Relaxed surfaces of Zr2N2S (P-3m1)

Miller indices refer to the conventional cell with roughly a = 3.6 Å, c = 6.4 Å. A slab's termination, or an adsorbate's site, needn't be the most stable one. Unless it was free, the lattice is the bulk crystal's, which may come from another functional.

A (10-11) slab (12 N, 6 S and 12 Zr atoms), relaxed in r2SCAN:
30
Lattice="3.6174 0 0 1.8087 7.1613 0 0 0 30.7806" pbc="T T F"
N 1.809 4.773 7.569
S 1.809 1.486 8.149
Zr 3.617 3.902 8.233
Zr 1.809 6.58 8.57
N 3.617 5.745 9.306
N 3.617 3.216 10.272
Zr 1.809 2.348 11.005
S 3.617 0.188 11.191
Zr 3.617 5.153 11.32
N 1.809 4.282 12.013
N 1.809 1.827 13.114
Zr 3.617 0.972 13.867
S 3.617 5.948 13.987
Zr 1.809 3.767 14.087
N 3.617 2.912 14.832
N 3.617 0.447 15.949
Zr 3.617 6.754 16.694
S 1.809 4.572 16.794
Zr 3.617 2.386 16.914
N 1.809 1.531 17.667
N 3.617 6.238 18.768
Zr 1.809 5.367 19.46
S 3.617 3.171 19.59
Zr 1.809 1.011 19.776
N 3.617 0.143 20.509
N 1.809 4.775 21.474
Zr 3.617 3.94 22.211
Zr 1.809 6.618 22.548
S 1.809 1.873 22.631
N 3.617 5.748 23.212

A (10-12) slab (24 N, 12 S and 24 Zr atoms), relaxed in r2SCAN:
60
Lattice="7.2349 0 0 0 8.9848 0 0 0 28.4722" pbc="T T F"
S 0 2.849 7.476
N 3.617 5.572 7.816
N 0 5.967 7.787
Zr 1.696 4.747 8.163
Zr 5.539 4.747 8.163
Zr 3.617 7.023 9.338
Zr 0 7.175 9.377
S 1.855 0.155 9.561
S 5.38 0.155 9.561
N 1.891 3.334 9.829
N 5.344 3.334 9.829
N 1.787 6.066 9.792
N 5.447 6.066 9.792
Zr 0 2.303 10.114
Zr 3.617 2.263 10.37
Zr 1.814 4.813 11.468
Zr 5.421 4.813 11.468
N 0 3.784 11.762
N 3.617 3.752 11.897
N 0 1.099 12.021
S 3.617 6.929 12.049
N 3.617 1.055 12.128
S 0 6.939 12.107
Zr 1.783 0.041 12.544
Zr 5.452 0.041 12.544
Zr 0 2.616 13.582
Zr 3.617 2.597 13.666
N 1.788 1.575 14.062
N 5.447 1.575 14.062
S 1.791 4.739 14.236
S 5.444 4.739 14.236
N 1.788 7.903 14.41
N 5.447 7.903 14.41
Zr 3.617 6.88 14.806
Zr 0 6.862 14.89
Zr 1.783 0.452 15.928
Zr 5.452 0.452 15.928
N 3.617 8.423 16.344
S 0 2.538 16.365
S 3.617 2.549 16.423
N 0 8.378 16.451
N 3.617 5.725 16.575
N 0 5.693 16.71
Zr 1.814 4.665 17.005
Zr 5.421 4.665 17.005
Zr 3.617 7.214 18.103
Zr 0 7.174 18.358
N 1.891 6.143 18.643
N 5.344 6.143 18.643
N 1.787 3.412 18.68
N 5.447 3.412 18.68
S 1.855 0.337 18.911
S 5.38 0.337 18.911
Zr 0 2.302 19.096
Zr 3.617 2.455 19.134
Zr 1.696 4.73 20.309
Zr 5.539 4.73 20.309
N 0 3.51 20.685
N 3.617 3.905 20.657
S 0 6.628 20.996

A (20-21) slab (28 N, 14 S and 28 Zr atoms), relaxed in r2SCAN:
70
Lattice="7.2349 0 0 1.8087 13.2549 0 0 0 25.6541" pbc="T T F"
S 7.234 2.048 6.641
N 3.567 12.05 7.573
N 7.285 12.051 7.574
Zr 1.646 0.762 8.043
Zr 5.588 0.763 8.044
Zr 5.426 11.486 8.404
Zr 1.809 11.332 8.471
N 3.617 0.37 8.853
S 3.612 9.209 8.875
S 7.24 9.207 8.872
N 7.235 0.178 9.086
N 1.814 5.422 9.125
N 5.419 5.412 9.092
Zr 5.429 7.344 9.739
Zr 1.806 7.358 9.782
Zr 3.62 4.71 9.948
Zr 7.232 4.683 9.915
S 1.804 2.429 10.348
S 5.431 2.43 10.349
N 5.426 11.408 10.52
N 7.219 6.699 10.648
N 1.809 11.325 10.634
N 3.633 6.713 10.659
Zr 3.617 0.295 11.008
Zr 7.235 0.247 11.161
Zr 3.626 10.727 11.502
Zr 7.226 10.727 11.503
N 3.644 12.842 11.988
N 7.208 12.841 11.988
N 3.619 4.464 12.073
N 7.233 4.451 12.062
S 1.806 8.641 12.204
S 5.428 8.694 12.153
Zr 7.236 6.542 12.753
Zr 3.616 6.551 12.763
Zr 1.81 3.742 12.891
Zr 5.425 3.751 12.901
S 7.233 1.6 13.501
S 3.62 1.652 13.45
N 1.807 5.829 13.581
N 5.428 5.843 13.592
N 3.591 10.706 13.666
N 7.261 10.707 13.666
Zr 3.608 12.822 14.152
Zr 7.244 12.821 14.151
Zr 5.426 10.046 14.493
Zr 1.809 9.998 14.646
N 1.793 3.58 14.996
N 5.442 3.595 15.006
N 5.426 12.224 15.02
N 1.809 12.14 15.134
S 3.622 7.864 15.306
S 7.23 7.863 15.305
Zr 1.807 5.583 15.707
Zr 5.429 5.61 15.739
Zr 3.621 2.935 15.872
Zr 7.232 2.949 15.915
N 3.612 4.872 16.529
N 7.242 4.881 16.562
N 5.426 10.115 16.568
S 1.815 1.084 16.779
S 5.421 1.086 16.782
N 1.809 9.923 16.801
Zr 1.809 12.062 17.25
Zr 5.426 12.216 17.183
Zr 3.78 9.531 17.611
Zr 7.073 9.53 17.61
N 3.668 11.498 18.081
N 7.185 11.497 18.08
S 5.427 8.245 19.013
